Relaxed structures from a DFT study of interstitial F in amorphous In-Ga-Zn oxide (In:Ga:Zn = 1:1:2)

They can include metastable forms and reference structures, such as a clean host or a free molecule. Learned potentials proposed many of the starting structures, and made any amorphous part.

A periodic cell (FGa18In18O90Zn36, charge -1), relaxed in r2SCAN:
163
Lattice="12.801 0 0 0 12.801 0 0 0 12.801" pbc="T T T"
O 1.955 3.614 0.067
O 10.488 6.294 0.061
In 4.111 8.593 0.063
Zn 1.396 7.333 0.227
O 3.54 0.398 0.334
O 8.755 11.582 0.45
O 8.755 2.059 0.536
Zn 3.456 4.765 0.529
O 10.287 8.94 0.603
O 6.053 2.425 0.741
O 5.433 10.247 0.66
Zn 0.522 2.551 0.841
O 2.197 9.204 0.765
O 7.521 4.909 0.965
Zn 11.721 5.282 1.138
O 11.06 0.311 1.211
O 0.185 11.054 1.321
Zn 5.112 0.881 1.359
O 11.744 3.47 1.395
O 0.374 6.477 1.545
Ga 7.568 3.15 1.564
Zn 9.547 7.398 1.6
O 7.621 7.758 1.691
Zn 11.347 9.998 1.699
Ga 2.583 0.506 1.902
O 0.859 0.989 1.948
O 4.812 7.83 1.929
In 10.357 2.088 1.967
O 4.622 4.73 2.113
Zn 6.337 9.543 2.2
In 6.233 6.16 2.271
Zn 8.904 11.655 2.322
Ga 12.339 12.556 2.514
O 2.968 11.601 2.561
O 3.689 1.771 2.657
In 1.563 10.057 2.705
O 8.925 3.286 2.854
O 10.642 6.363 2.865
O 5.674 12.623 2.916
Ga 12.387 7.07 3.09
O 12.452 8.93 3.053
O 7.809 10.306 3.172
O 10.732 11.334 3.162
Ga 4.417 3.292 3.255
O 8.432 0.436 3.466
Ga 4.206 8.299 3.629
O 11.428 1.175 3.682
O 6.207 2.694 3.775
Ga 4.374 11.569 3.77
O 7.556 5.544 3.906
O 5.134 9.881 3.872
Ga 6.706 0.862 4.03
In 9.639 4.843 4.048
O 2.455 8.633 4.031
O 0.5 11.612 4
O 5.061 6.86 4.352
O 11.605 3.968 4.574
O 0.342 6.447 4.612
O 3.49 3.943 4.745
In 11.818 10.187 4.708
In 10.028 0.079 4.782
Ga 8.151 9.78 4.804
Ga 12.312 2.308 4.85
O 9.928 9.167 4.867
O 1.261 1.764 5.02
Zn 6.986 3.902 5.115
Zn 6.752 6.673 5.278
O 3.453 12.121 5.261
Zn 1.575 12.582 5.376
Zn 4.211 5.539 5.54
O 6.18 0.356 5.749
In 1.497 7.725 5.746
O 8.779 3.693 5.819
O 10.121 6.165 5.795
O 7.686 8.222 5.828
Ga 2.399 2.947 5.863
In 12.226 5.27 6.104
Ga 9.582 7.843 6.068
O 0.155 9.23 6.15
O 10.983 11.548 6.102
O 6.025 5.185 6.344
O 8.943 0.67 6.41
O 11.555 1.746 6.456
O 7.93 10.734 6.464
Zn 4.34 0.31 6.608
O 3.068 6.644 6.641
O 1.162 3.969 6.867
Ga 7.455 12.572 6.906
O 3.536 2.088 6.991
Zn 9.722 2.373 6.956
Zn 9.308 4.978 7.183
Zn 9.827 10.503 7.326
O 0.987 12.244 7.336
O 0.341 6.665 7.428
Zn 6.841 9.323 7.409
Zn 0.862 10.367 7.523
Zn 11.829 12.781 7.454
O 11.12 4.356 7.699
O 10.079 8.539 7.69
Zn 12.594 2.838 7.917
Zn 3.718 7.866 7.976
Zn 1.832 5.409 8.129
Zn 6.303 5.327 8.248
Zn 11.911 7.891 8.234
O 5.085 9.271 8.243
O 2.436 9.438 8.207
O 4.458 12.632 8.453
F 5.846 3.39 8.551
O 8.253 5.404 8.678
O 7.461 12.514 8.712
O 7.41 8.246 8.846
O 10.479 11.58 8.789
O 9.475 2.149 8.893
O 12.341 1.12 8.995
In 3.971 2.394 8.97
O 12.649 9.515 9.077
In 3.772 10.787 9.244
Zn 1.176 0.075 9.322
Zn 9.205 0.219 9.348
O 2.522 6.781 9.375
Zn 8.473 3.623 9.614
O 2.878 4.187 9.589
Zn 11.394 5.079 9.566
O 5.21 6.276 9.572
In 9.105 7.479 9.587
O 12.773 3.755 9.742
O 11.114 6.912 9.835
Zn 6.002 0.155 9.869
In 1.652 8.543 9.998
Ga 11.314 10.445 9.99
O 2.427 1.379 10.07
In 5.787 8.402 10.13
In 11.168 2.251 10.412
O 2.009 11.456 10.543
O 5.073 1.744 10.642
Ga 3.603 5.695 10.554
O 10.093 9.227 10.672
O 10.133 4.061 10.789
O 3.671 9.036 10.758
O 4.914 11.554 10.849
In 1.501 3.043 10.948
O 7.303 3.893 11.137
O 9.938 0.58 11.162
Zn 3.48 0.17 11.285
Zn 6.318 5.697 11.261
O 8.129 6.721 11.327
O 7.28 9.693 11.448
O 12.066 11.254 11.433
O 0.384 8.429 11.68
O 6.955 0.032 11.769
O 12.682 1.775 11.843
Ga 5.797 2.974 11.778
O 4.718 4.517 11.753
Zn 11.223 7.844 11.783
O 5.654 7.438 12.012
Ga 6.249 11.135 12.089
Zn 11.674 0.119 12.238
In 8.973 4.996 12.226
O 2.954 6.454 12.242
Zn 9.177 10.073 12.163
In 1.045 10.516 12.247
Ga 8.597 0.451 12.447
Zn 7.387 8.074 12.623

A periodic cell (FGa18In18O90Zn36, charge -1), relaxed in HSE06:
163
Lattice="12.801 0 0 0 12.801 0 0 0 12.801" pbc="T T T"
O 1.953 3.607 0.053
O 10.486 6.286 0.053
In 4.122 8.61 0.062
Zn 1.41 7.337 0.228
O 3.554 0.4 0.346
O 8.793 2.044 0.523
Zn 3.46 4.751 0.524
O 8.793 11.591 0.463
O 10.289 8.935 0.608
O 6.09 2.421 0.731
O 5.452 10.234 0.653
Zn 0.526 2.548 0.84
O 2.209 9.213 0.754
O 7.548 4.914 0.945
Zn 11.72 5.286 1.14
O 11.087 0.324 1.215
O 0.189 11.046 1.314
Zn 5.111 0.911 1.381
O 11.759 3.474 1.41
Ga 7.615 3.154 1.507
O 0.361 6.497 1.539
Zn 9.54 7.387 1.592
O 7.609 7.737 1.685
Zn 11.339 10.008 1.707
Ga 2.591 0.509 1.904
O 0.87 0.985 1.948
O 4.809 7.815 1.912
In 10.381 2.094 1.959
O 4.635 4.716 2.121
Zn 6.327 9.529 2.212
In 6.234 6.144 2.264
Zn 8.87 11.653 2.341
Ga 12.347 12.559 2.513
O 3.681 1.795 2.645
O 2.953 11.604 2.571
In 1.556 10.06 2.693
O 8.93 3.276 2.834
O 10.633 6.352 2.862
O 5.652 12.636 2.942
Ga 12.371 7.076 3.081
O 12.442 8.934 3.058
O 7.802 10.282 3.189
O 10.722 11.338 3.163
Ga 4.416 3.293 3.284
O 8.404 0.415 3.501
Ga 4.191 8.288 3.602
O 11.419 1.18 3.687
Ga 4.358 11.566 3.776
O 6.165 2.678 3.857
O 7.552 5.532 3.894
O 5.101 9.874 3.856
In 9.629 4.83 4.044
O 2.44 8.619 3.99
O 0.494 11.616 3.988
Ga 6.685 0.86 4.063
O 5.054 6.864 4.333
O 11.593 3.968 4.584
O 0.32 6.447 4.599
In 11.821 10.2 4.702
In 10.027 0.077 4.772
O 3.48 3.947 4.765
Ga 8.163 9.78 4.821
Ga 12.303 2.311 4.854
O 9.936 9.179 4.892
O 1.251 1.774 5.032
Zn 6.976 3.909 5.14
Zn 6.747 6.68 5.248
O 3.449 12.126 5.267
Zn 1.571 12.586 5.376
Zn 4.205 5.559 5.538
In 1.478 7.723 5.706
O 6.179 0.339 5.778
O 8.779 3.694 5.817
O 10.112 6.169 5.78
O 7.693 8.217 5.825
Ga 2.391 2.948 5.879
In 12.218 5.272 6.094
Ga 9.583 7.842 6.07
O 0.196 9.258 6.112
O 10.988 11.557 6.085
O 6.018 5.216 6.343
O 8.949 0.656 6.403
O 11.553 1.754 6.458
O 7.934 10.726 6.474
Zn 4.336 0.307 6.627
O 3.049 6.682 6.613
Zn 9.714 2.361 6.948
O 1.156 3.981 6.865
Ga 7.466 12.564 6.913
O 3.51 2.081 7.019
Zn 9.317 4.982 7.173
Zn 9.848 10.503 7.314
O 0.981 12.236 7.344
O 0.324 6.676 7.402
Zn 6.844 9.311 7.415
Zn 0.872 10.355 7.528
Zn 11.837 12.792 7.451
O 11.126 4.374 7.695
O 10.08 8.533 7.688
Zn 12.584 2.854 7.92
Zn 3.693 7.888 7.96
Zn 1.812 5.431 8.12
Zn 6.311 5.325 8.245
O 2.444 9.46 8.243
Zn 11.903 7.876 8.258
O 5.087 9.258 8.255
F 5.823 3.391 8.524
O 4.447 12.602 8.466
O 8.257 5.396 8.67
O 7.471 12.523 8.714
O 10.499 11.573 8.783
O 9.488 2.151 8.89
O 7.411 8.249 8.863
O 12.35 1.134 8.997
In 3.958 2.411 8.986
O 12.658 9.499 9.08
Zn 1.193 0.089 9.316
Zn 9.22 0.216 9.341
In 3.783 10.779 9.267
O 2.519 6.788 9.367
Zn 8.48 3.622 9.613
O 2.869 4.191 9.598
Zn 11.375 5.07 9.571
O 5.208 6.265 9.578
In 9.104 7.502 9.599
O 12.768 3.76 9.753
O 11.093 6.905 9.841
Zn 5.999 0.146 9.866
In 1.669 8.543 10.007
Ga 11.33 10.443 9.987
O 2.431 1.392 10.087
In 5.777 8.377 10.12
In 11.172 2.247 10.408
O 5.088 1.752 10.626
Ga 3.597 5.694 10.552
O 2.021 11.462 10.572
O 10.106 9.234 10.672
O 10.132 4.046 10.797
O 3.676 9.031 10.765
In 1.488 3.046 10.947
O 4.923 11.549 10.859
O 7.306 3.893 11.134
O 9.95 0.578 11.155
Zn 3.477 0.16 11.297
Zn 6.309 5.69 11.259
O 8.123 6.724 11.315
O 12.08 11.253 11.426
O 7.297 9.686 11.461
O 0.4 8.435 11.673
O 6.977 0.01 11.769
O 12.674 1.784 11.837
Ga 5.804 2.972 11.772
O 4.721 4.506 11.753
Zn 11.226 7.852 11.789
O 5.64 7.442 11.995
Ga 6.261 11.124 12.083
Zn 11.679 0.119 12.234
In 8.976 5.018 12.196
O 2.949 6.438 12.231
Zn 9.182 10.071 12.171
In 1.044 10.512 12.246
Ga 8.614 0.439 12.441
Zn 7.366 8.063 12.62
